Relaxed crystal structures

TlAs (P21/c), relaxed in r2SCAN+rVV10:
{"group": "P2_1/c", "cell": {"a": 6.579, "b": 5.866, "c": 12.632, "beta": 114.03}, "sites": [["As", "4e", 0.3741, 0.8232, 0.3119], ["As", "4e", 0.2973, 0.0856, 0.1467], ["Tl", "4e", 0.1825, 0.3498, 0.3321], ["Tl", "4e", 0.23, 0.6319, 0.0202]]}

Tl2SiAs2 (C2/c), relaxed in r2SCAN+rVV10:
{"group": "C2/c", "cell": {"a": 15.033, "b": 6.944, "c": 6.268, "beta": 127.78}, "sites": [["Si", "4e", 0, -0.0068, 0.25], ["As", "8f", 0.112, 0.1724, 0.1687], ["Tl", "8f", 0.3491, 0.1235, 0.2917]]}

HgAs2 (I4122), relaxed in r2SCAN+rVV10:
{"group": "I4_122", "cell": {"a": 7.964, "c": 4.793}, "sites": [["Hg", "4b", 0, 0, 0.5], ["As", "8f", 0.0616, 0.25, 0.125]]}

CsIn3As2Te2 (I-4m2), relaxed in r2SCAN+rVV10:
{"group": "I-4m2", "cell": {"a": 4.374, "c": 28.136}, "sites": [["Cs", "2c", 0, 0.5, 0.25], ["In", "2a", 0, 0, 0], ["In", "4e", 0, 0, 0.394], ["As", "4f", 0, 0.5, 0.053], ["Te", "4f", 0, 0.5, 0.832]]}

AgIn3As2Te2 (Pmc21), relaxed in r2SCAN+rVV10:
{"group": "Pmc2_1", "cell": {"a": 4.372, "b": 15.502, "c": 7.244}, "sites": [["In", "2a", 0, 0.0811, 0], ["As", "2a", 0, 0.0782, 0.3699], ["As", "2b", 0.5, 0.1575, 0.869], ["In", "2b", 0.5, 0.1541, 0.5002], ["Te", "2b", 0.5, 0.3244, 0.3762], ["In", "2b", 0.5, 0.317, -0.0082], ["Te", "2a", 0, 0.4167, 0.8803], ["Ag", "2a", 0, 0.4135, 0.5026]]}

NaIn3As2Te2 (Pmc21), relaxed in r2SCAN+rVV10:
{"group": "Pmc2_1", "cell": {"a": 4.369, "b": 16.576, "c": 7.136}, "sites": [["In", "2a", 0, 0.0779, 0.0001], ["As", "2a", 0, 0.0715, 0.3722], ["As", "2b", 0.5, 0.1499, 0.8712], ["In", "2b", 0.5, 0.1433, 0.5], ["Te", "2b", 0.5, 0.3018, 0.3798], ["In", "2b", 0.5, 0.2996, 0.9922], ["Te", "2a", 0, 0.3944, 0.8814], ["Na", "2a", 0, 0.4219, 0.4507]]}

Cd3SnAs2Te2 (Pmc21), relaxed in r2SCAN+rVV10:
{"group": "Pmc2_1", "cell": {"a": 4.419, "b": 15.832, "c": 7.225}, "sites": [["Sn", "2a", 0, 0.0801, 0], ["As", "2a", 0, 0.0736, 0.3679], ["As", "2b", 0.5, 0.159, 0.8797], ["Cd", "2b", 0.5, 0.1341, 0.5126], ["Cd", "2b", 0.5, 0.3288, 0.8379], ["Te", "2b", 0.5, 0.3141, 0.4476], ["Te", "2a", 0, 0.42, 0.9612], ["Cd", "2a", 0, 0.4104, 0.348]]}

Cd3SnAs2Te2 (Pmc21), relaxed in PBEsol:
{"group": "Pmc2_1", "cell": {"a": 4.42, "b": 15.714, "c": 7.273}, "sites": [["Sn", "2a", 0, 0.077, 0], ["As", "2a", 0, 0.0782, 0.3676], ["As", "2b", 0.5, 0.1559, 0.8759], ["Cd", "2b", 0.5, 0.1389, 0.5084], ["Cd", "2b", 0.5, 0.326, 0.8712], ["Te", "2b", 0.5, 0.3208, 0.4837], ["Te", "2a", 0, 0.4164, 0.9936], ["Cd", "2a", 0, 0.4143, 0.376]]}

Cd3SnAs2Te2 (Pmc21), relaxed in PBEsol:
{"group": "Pmc2_1", "cell": {"a": 4.392, "b": 15.542, "c": 7.237}, "sites": [["Sn", "2a", 0, 0.0773, 0], ["As", "2a", 0, 0.0797, 0.3696], ["As", "2b", 0.5, 0.159, 0.8761], ["Cd", "2b", 0.5, 0.1463, 0.5087], ["Te", "2b", 0.5, 0.3197, 0.3912], ["Cd", "2b", 0.5, 0.3175, 1.0066], ["Te", "2a", 0, 0.4141, 0.8919], ["Cd", "2a", 0, 0.4147, 0.5085]]}
